Relaxed structures: P63/mmc Cr2AlC(0001) on R3m InSe(0001)

19 cells of Cr2AlC(0001) on 9 of InSe(0001), with [8-1-70] along [1-210]; the film is strained by −2.0% and −2.0% in the plane and +0.9% along its normal. The learned potential PET-MAD placed the film on the substrate, for up to three pairs of terminations. DFT then relaxed up to 6 Å on each side of the interface, with the rest of the substrate held and the rest of the film rigid, and the same atoms of each slab alone.

The strained slab of P63/mmc Cr2AlC(0001) alone (38 Al, 38 C and 76 Cr atoms), relaxed in r2SCAN+rVV10:
152
Lattice="12.066 0 0 -6.033 10.4495 0 0 0 24" pbc="T T F"
Cr 2.394 0.543 6.676
Cr 7.157 1.093 6.676
Cr -0.146 1.643 6.676
Cr 4.617 2.193 6.676
Cr 9.38 2.743 6.676
Cr 2.077 3.293 6.676
Cr 6.84 3.843 6.676
Cr -0.463 4.393 6.676
Cr 4.3 4.943 6.676
Cr -3.004 5.493 6.676
Cr 1.759 6.043 6.676
Cr 6.522 6.593 6.676
Cr -0.781 7.143 6.676
Cr 3.982 7.693 6.676
Cr -3.321 8.243 6.676
Cr 1.442 8.793 6.676
Cr 6.205 9.343 6.676
Cr -1.098 9.893 6.676
Cr 3.665 10.443 6.676
C 11.285 0.177 7.71
C 3.982 0.727 7.71
C 8.745 1.277 7.71
C 1.442 1.827 7.71
C 6.205 2.377 7.71
C -1.099 2.927 7.71
C 3.664 3.477 7.71
C 8.427 4.027 7.71
C 1.124 4.577 7.71
C 5.887 5.127 7.71
C -1.416 5.677 7.71
C 3.347 6.227 7.71
C 8.11 6.777 7.71
C 0.807 7.327 7.71
C 5.57 7.877 7.71
C -1.733 8.427 7.71
C 3.029 8.976 7.71
C -4.274 9.527 7.71
C 0.489 10.076 7.71
Cr 0.807 0.36 8.821
Cr 5.57 0.91 8.821
Cr 10.333 1.46 8.821
Cr 3.03 2.01 8.821
Cr 7.793 2.56 8.821
Cr 0.49 3.11 8.821
Cr 5.253 3.66 8.821
Cr -2.051 4.21 8.821
Cr 2.712 4.76 8.821
Cr 7.475 5.31 8.821
Cr 0.172 5.86 8.821
Cr 4.935 6.41 8.821
Cr -2.368 6.96 8.821
Cr 2.395 7.51 8.821
Cr 7.158 8.06 8.821
Cr -0.145 8.61 8.821
Cr 4.617 9.16 8.821
Cr -2.686 9.71 8.821
Cr 2.077 10.26 8.821
Al 2.393 0.544 10.915
Al 7.156 1.094 10.915
Al -0.148 1.644 10.915
Al 4.615 2.194 10.915
Al 9.378 2.744 10.915
Al 2.075 3.294 10.915
Al 6.838 3.844 10.915
Al -0.465 4.393 10.915
Al 4.298 4.943 10.915
Al -3.005 5.493 10.915
Al 1.758 6.043 10.915
Al 6.521 6.593 10.915
Al -0.783 7.143 10.915
Al 3.98 7.693 10.915
Al -3.323 8.243 10.915
Al 1.44 8.793 10.915
Al 6.203 9.343 10.915
Al -1.1 9.893 10.915
Al 3.663 10.443 10.915
Cr 0.807 0.361 13.008
Cr 5.57 0.911 13.008
Cr 10.333 1.461 13.008
Cr 3.029 2.011 13.008
Cr 7.792 2.561 13.008
Cr 0.489 3.111 13.008
Cr 5.252 3.66 13.008
Cr -2.051 4.21 13.008
Cr 2.712 4.761 13.008
Cr 7.475 5.311 13.008
Cr 0.172 5.86 13.008
Cr 4.935 6.41 13.008
Cr -2.369 6.96 13.008
Cr 2.394 7.51 13.008
Cr 7.157 8.06 13.008
Cr -0.146 8.61 13.008
Cr 4.617 9.16 13.008
Cr -2.686 9.71 13.008
Cr 2.077 10.26 13.008
C 11.285 0.178 14.108
C 3.982 0.728 14.108
C 8.745 1.278 14.108
C 1.442 1.828 14.108
C 6.205 2.378 14.108
C -1.099 2.928 14.108
C 3.664 3.478 14.108
C 8.427 4.028 14.108
C 1.124 4.578 14.108
C 5.887 5.128 14.108
C -1.416 5.678 14.108
C 3.347 6.228 14.108
C 8.11 6.778 14.108
C 0.807 7.328 14.108
C 5.57 7.878 14.108
C -1.734 8.428 14.108
C 3.029 8.978 14.108
C -4.274 9.528 14.108
C 0.489 10.078 14.108
Cr 2.394 0.544 15.185
Cr 7.157 1.094 15.185
Cr -0.146 1.644 15.185
Cr 4.617 2.194 15.185
Cr 9.38 2.744 15.185
Cr 2.077 3.294 15.185
Cr 6.84 3.844 15.185
Cr -0.463 4.394 15.185
Cr 4.3 4.944 15.185
Cr -3.004 5.494 15.185
Cr 1.759 6.044 15.185
Cr 6.522 6.594 15.185
Cr -0.781 7.144 15.185
Cr 3.982 7.694 15.185
Cr -3.321 8.244 15.185
Cr 1.442 8.794 15.185
Cr 6.205 9.344 15.185
Cr -1.098 9.894 15.185
Cr 3.665 10.444 15.185
Al 0.812 0.365 17.37
Al 5.575 0.915 17.37
Al 10.338 1.465 17.37
Al 3.035 2.015 17.37
Al 7.798 2.565 17.37
Al 0.495 3.115 17.37
Al 5.258 3.665 17.37
Al -2.046 4.215 17.37
Al 2.717 4.765 17.37
Al 7.48 5.315 17.37
Al 0.177 5.865 17.37
Al 4.94 6.415 17.37
Al -2.363 6.965 17.37
Al 2.4 7.515 17.37
Al 7.163 8.065 17.37
Al -0.14 8.615 17.37
Al 4.622 9.165 17.37
Al -2.681 9.715 17.37
Al 2.082 10.265 17.37

The interface (38 Al, 38 C, 76 Cr, 54 In and 54 Se atoms), relaxed in r2SCAN+rVV10:
260
Lattice="12.066 0 0 -6.033 10.4495 0 0 0 50.4" pbc="T T F"
Se 0.005 0.006 7.18
Se 4.027 0.006 7.18
Se 8.049 0.006 7.18
Se -2.006 3.489 7.18
Se 2.016 3.489 7.18
Se 6.038 3.489 7.18
Se -4.017 6.972 7.18
Se 0.005 6.972 7.18
Se 4.027 6.972 7.18
In 0.005 2.328 8.454
In 4.027 2.328 8.454
In 8.049 2.328 8.454
In -2.006 5.812 8.454
In 2.016 5.812 8.454
In 6.038 5.812 8.454
In -4.017 9.295 8.454
In 0.005 9.295 8.454
In 4.027 9.295 8.454
In 0 2.322 11.249
In 4.022 2.322 11.249
In 8.044 2.322 11.249
In -2.011 5.805 11.249
In 2.011 5.805 11.249
In 6.033 5.805 11.249
In -4.022 9.288 11.249
In 0 9.288 11.249
In 4.022 9.288 11.249
Se 0 0 12.519
Se 4.022 0 12.519
Se 8.044 0 12.519
Se -2.011 3.483 12.519
Se 2.011 3.483 12.519
Se 6.033 3.483 12.519
Se -4.022 6.966 12.519
Se 0 6.966 12.519
Se 4.022 6.966 12.519
Se 0 2.322 15.624
Se 4.022 2.322 15.624
Se 8.044 2.322 15.624
Se -2.011 5.805 15.624
Se 2.011 5.805 15.624
Se 6.033 5.805 15.624
Se -4.022 9.288 15.624
Se 0 9.288 15.624
Se 4.022 9.288 15.624
In 2.011 1.161 16.893
In 6.033 1.161 16.893
In 10.055 1.161 16.893
In 0 4.644 16.893
In 4.022 4.644 16.893
In 8.044 4.644 16.893
In -2.011 8.127 16.893
In 2.011 8.127 16.893
In 6.033 8.127 16.893
In 2.011 1.161 19.681
In 6.033 1.161 19.681
In 10.055 1.161 19.681
In 0 4.644 19.681
In 4.022 4.644 19.681
In 8.044 4.644 19.681
In -2.011 8.127 19.681
In 2.011 8.127 19.681
In 6.033 8.127 19.681
Se 0 2.322 20.952
Se 4.022 2.322 20.952
Se 8.044 2.322 20.952
Se -2.011 5.805 20.952
Se 2.011 5.805 20.952
Se 6.033 5.805 20.952
Se -4.022 9.288 20.952
Se 0 9.288 20.952
Se 4.022 9.288 20.952
Se 2.011 1.161 24.056
Se 6.033 1.161 24.056
Se 10.055 1.161 24.056
Se 0 4.644 24.056
Se 4.022 4.644 24.056
Se 8.044 4.644 24.056
Se -2.011 8.127 24.056
Se 2.011 8.127 24.056
Se 6.033 8.127 24.056
In -0.001 0.001 25.309
In 4.022 -0.001 25.311
In -2.011 3.483 25.305
In 2.012 3.483 25.309
In 6.033 3.483 25.306
In -4.022 6.967 25.305
In 0.002 6.966 25.312
In 4.021 6.968 25.314
In 2.01 10.448 25.314
In 12.06 0.005 28.083
In 2.011 3.48 28.082
In 6.028 3.483 28.072
In 10.047 3.479 28.068
In -0.001 6.957 28.088
In 4.019 6.974 28.09
In 8.041 6.966 28.069
In -2.019 10.444 28.086
In 1.996 10.445 28.092
Se 8.04 4.645 29.34
Se 2.006 1.16 29.362
Se 6.015 1.171 29.362
Se 10.041 1.165 29.356
Se -0.009 4.625 29.355
Se 4.024 4.646 29.355
Se -2.016 8.116 29.358
Se 2.004 8.124 29.385
Se 6.042 8.133 29.356
Al 1.966 8.096 32.637
Al 7.696 0.387 32.689
Al 0.35 0.938 32.675
Al 5.1 1.502 32.661
Al 9.897 2.084 32.669
Al 2.609 2.633 32.675
Al 7.368 3.135 32.674
Al 0.077 3.661 32.664
Al 4.862 4.233 32.668
Al -2.462 4.809 32.676
Al 2.259 5.352 32.665
Al 7.031 5.904 32.671
Al -0.251 6.463 32.688
Al 4.494 6.998 32.688
Al -2.825 7.526 32.67
Al 6.757 8.679 32.663
Al -0.557 9.221 32.666
Al 4.2 9.725 32.664
Al -3.087 10.277 32.674
Cr 6.095 0.218 34.763
Cr 10.854 0.766 34.76
Cr 3.551 1.316 34.77
Cr 8.317 1.865 34.776
Cr 1.015 2.411 34.771
Cr 5.779 2.962 34.773
Cr -1.524 3.517 34.774
Cr 3.24 4.069 34.76
Cr 8 4.616 34.753
Cr 0.694 5.163 34.763
Cr 5.46 5.715 34.775
Cr -1.843 6.265 34.777
Cr 2.918 6.813 34.769
Cr 7.681 7.364 34.773
Cr 0.378 7.917 34.768
Cr 5.145 8.464 34.763
Cr -2.16 9.011 34.761
Cr 2.605 9.564 34.769
Cr -4.699 10.118 34.771
C 4.506 0.031 35.858
C 9.269 0.579 35.862
C 1.967 1.131 35.864
C 6.73 1.682 35.864
C -0.574 2.231 35.862
C 4.189 2.782 35.861
C 8.953 3.332 35.861
C 1.65 3.88 35.857
C 6.412 4.43 35.861
C -0.891 4.981 35.865
C 3.871 5.532 35.861
C -3.433 6.081 35.861
C 1.33 6.631 35.859
C 6.095 7.181 35.864
C -1.206 7.731 35.862
C 3.555 8.28 35.86
C -3.748 8.831 35.862
C 1.015 9.382 35.859
C 5.777 9.932 35.857
Cr 2.283 5.347 36.947
Cr -0.573 9.199 36.948
Cr 4.191 9.746 36.948
Cr 7.682 0.396 36.952
Cr 0.377 0.947 36.95
Cr 5.14 1.497 36.952
Cr 9.905 2.048 36.953
Cr 2.602 2.601 36.951
Cr 7.366 3.149 36.951
Cr 0.064 3.697 36.953
Cr 4.824 4.247 36.953
Cr -2.48 4.798 36.951
Cr 7.048 5.896 36.951
Cr -0.255 6.448 36.952
Cr 4.506 6.999 36.952
Cr -2.796 7.548 36.953
Cr 1.966 8.098 36.952
Cr 6.729 8.649 36.952
Cr -3.111 10.296 36.952
Al 6.095 0.214 39.044
Al 10.858 0.764 39.044
Al 3.555 1.314 39.044
Al 8.318 1.864 39.044
Al 1.015 2.414 39.044
Al 5.778 2.964 39.044
Al -1.525 3.514 39.044
Al 3.238 4.064 39.044
Al 8.001 4.614 39.044
Al 0.698 5.164 39.044
Al 5.46 5.714 39.044
Al -1.843 6.264 39.044
Al 2.92 6.814 39.044
Al 7.683 7.364 39.044
Al 0.38 7.914 39.044
Al 5.143 8.464 39.044
Al -2.16 9.014 39.044
Al 2.603 9.564 39.044
Al -4.7 10.114 39.044
Cr 7.685 0.402 41.146
Cr 0.382 0.952 41.146
Cr 5.144 1.502 41.146
Cr 9.907 2.052 41.146
Cr 2.604 2.602 41.146
Cr 7.367 3.152 41.146
Cr 0.064 3.702 41.146
Cr 4.827 4.252 41.146
Cr -2.476 4.802 41.146
Cr 2.287 5.352 41.146
Cr 7.05 5.902 41.146
Cr -0.253 6.452 41.146
Cr 4.509 7.002 41.146
Cr -2.794 7.551 41.146
Cr 1.969 8.101 41.146
Cr 6.732 8.652 41.146
Cr -0.571 9.201 41.146
Cr 4.192 9.751 41.146
Cr -3.111 10.301 41.146
C 4.507 0.034 42.266
C 9.27 0.584 42.266
C 1.967 1.134 42.266
C 6.73 1.684 42.266
C -0.573 2.234 42.266
C 4.19 2.784 42.266
C 8.953 3.334 42.266
C 1.649 3.884 42.266
C 6.412 4.434 42.266
C -0.891 4.984 42.266
C 3.872 5.534 42.266
C -3.431 6.084 42.266
C 1.332 6.634 42.266
C 6.095 7.184 42.266
C -1.208 7.734 42.266
C 3.555 8.284 42.266
C -3.749 8.834 42.266
C 1.014 9.384 42.266
C 5.777 9.934 42.266
Cr 6.095 0.216 43.317
Cr 10.858 0.766 43.317
Cr 3.555 1.316 43.317
Cr 8.318 1.866 43.317
Cr 1.015 2.416 43.317
Cr 5.778 2.966 43.317
Cr -1.526 3.516 43.317
Cr 3.237 4.066 43.317
Cr 8 4.615 43.317
Cr 0.697 5.165 43.317
Cr 5.46 5.715 43.317
Cr -1.843 6.265 43.317
Cr 2.92 6.815 43.317
Cr 7.683 7.365 43.317
Cr 0.38 7.915 43.317
Cr 5.143 8.465 43.317
Cr -2.161 9.015 43.317
Cr 2.602 9.565 43.317
Cr -4.701 10.115 43.317

The strained slab of P63/mmc Cr2AlC(0001) alone (38 Al, 38 C and 76 Cr atoms), relaxed in r2SCAN+rVV10:
152
Lattice="12.066 0 0 -6.033 10.4495 0 0 0 24" pbc="T T F"
Al 7.682 0.397 6.721
Al 0.378 0.947 6.721
Al 5.141 1.497 6.721
Al 9.904 2.047 6.721
Al 2.601 2.597 6.721
Al 7.364 3.147 6.721
Al 0.061 3.697 6.721
Al 4.824 4.247 6.721
Al -2.479 4.797 6.721
Al 2.284 5.347 6.721
Al 7.047 5.897 6.721
Al -0.257 6.447 6.721
Al 4.506 6.997 6.721
Al -2.797 7.547 6.721
Al 1.966 8.097 6.721
Al 6.729 8.647 6.721
Al -0.574 9.197 6.721
Al 4.189 9.747 6.721
Al -3.114 10.297 6.721
Cr 6.094 0.211 8.821
Cr 10.856 0.761 8.821
Cr 3.553 1.311 8.821
Cr 8.316 1.861 8.821
Cr 1.013 2.411 8.821
Cr 5.776 2.961 8.821
Cr -1.527 3.511 8.821
Cr 3.236 4.061 8.821
Cr 7.999 4.611 8.821
Cr 0.696 5.161 8.821
Cr 5.458 5.711 8.821
Cr -1.845 6.261 8.821
Cr 2.918 6.811 8.821
Cr 7.681 7.361 8.821
Cr 0.378 7.911 8.821
Cr 5.141 8.461 8.821
Cr -2.162 9.011 8.821
Cr 2.601 9.561 8.821
Cr -4.702 10.111 8.821
C 4.506 0.027 9.915
C 9.269 0.577 9.915
C 1.966 1.127 9.915
C 6.729 1.677 9.915
C -0.575 2.227 9.915
C 4.188 2.777 9.915
C 8.951 3.327 9.915
C 1.648 3.877 9.915
C 6.411 4.427 9.915
C -0.892 4.977 9.915
C 3.871 5.527 9.915
C -3.432 6.077 9.915
C 1.331 6.627 9.915
C 6.094 7.177 9.915
C -1.21 7.727 9.915
C 3.553 8.277 9.915
C -3.75 8.827 9.915
C 1.013 9.377 9.915
C 5.776 9.927 9.915
Cr 7.681 0.394 11.005
Cr 0.378 0.944 11.005
Cr 5.141 1.494 11.005
Cr 9.904 2.044 11.005
Cr 2.601 2.594 11.005
Cr 7.364 3.144 11.005
Cr 0.06 3.694 11.005
Cr 4.823 4.244 11.005
Cr -2.48 4.794 11.005
Cr 2.283 5.344 11.005
Cr 7.046 5.894 11.005
Cr -0.257 6.444 11.005
Cr 4.506 6.994 11.005
Cr -2.797 7.543 11.005
Cr 1.966 8.093 11.005
Cr 6.729 8.643 11.005
Cr -0.575 9.193 11.005
Cr 4.188 9.743 11.005
Cr -3.115 10.293 11.005
Al 6.094 0.21 13.1
Al 10.857 0.76 13.1
Al 3.554 1.31 13.1
Al 8.317 1.86 13.1
Al 1.014 2.41 13.1
Al 5.777 2.96 13.1
Al -1.526 3.51 13.1
Al 3.237 4.06 13.1
Al 8 4.61 13.1
Al 0.696 5.16 13.1
Al 5.459 5.71 13.1
Al -1.844 6.26 13.1
Al 2.919 6.81 13.1
Al 7.682 7.36 13.1
Al 0.379 7.91 13.1
Al 5.142 8.46 13.1
Al -2.161 9.009 13.1
Al 2.602 9.559 13.1
Al -4.702 10.109 13.1
Cr 7.684 0.398 15.202
Cr 0.38 0.948 15.202
Cr 5.143 1.498 15.202
Cr 9.906 2.048 15.202
Cr 2.603 2.598 15.202
Cr 7.366 3.147 15.202
Cr 0.063 3.697 15.202
Cr 4.826 4.247 15.202
Cr -2.477 4.798 15.202
Cr 2.286 5.347 15.202
Cr 7.049 5.897 15.202
Cr -0.255 6.447 15.202
Cr 4.508 6.997 15.202
Cr -2.795 7.547 15.202
Cr 1.968 8.097 15.202
Cr 6.731 8.647 15.202
Cr -0.572 9.197 15.202
Cr 4.191 9.747 15.202
Cr -3.112 10.297 15.202
C 4.506 0.03 16.322
C 9.269 0.58 16.322
C 1.966 1.13 16.322
C 6.729 1.68 16.322
C -0.574 2.23 16.322
C 4.189 2.78 16.322
C 8.951 3.33 16.322
C 1.648 3.88 16.322
C 6.411 4.43 16.322
C -0.892 4.98 16.322
C 3.871 5.53 16.322
C -3.432 6.08 16.322
C 1.331 6.63 16.322
C 6.094 7.179 16.322
C -1.209 7.729 16.322
C 3.554 8.28 16.322
C -3.75 8.829 16.322
C 1.013 9.379 16.322
C 5.776 9.929 16.322
Cr 6.094 0.212 17.373
Cr 10.857 0.762 17.373
Cr 3.554 1.312 17.373
Cr 8.317 1.861 17.373
Cr 1.014 2.411 17.373
Cr 5.776 2.961 17.373
Cr -1.527 3.511 17.373
Cr 3.236 4.061 17.373
Cr 7.999 4.611 17.373
Cr 0.696 5.161 17.373
Cr 5.459 5.711 17.373
Cr -1.844 6.261 17.373
Cr 2.919 6.811 17.373
Cr 7.682 7.361 17.373
Cr 0.379 7.911 17.373
Cr 5.141 8.461 17.373
Cr -2.162 9.011 17.373
Cr 2.601 9.561 17.373
Cr -4.702 10.111 17.373
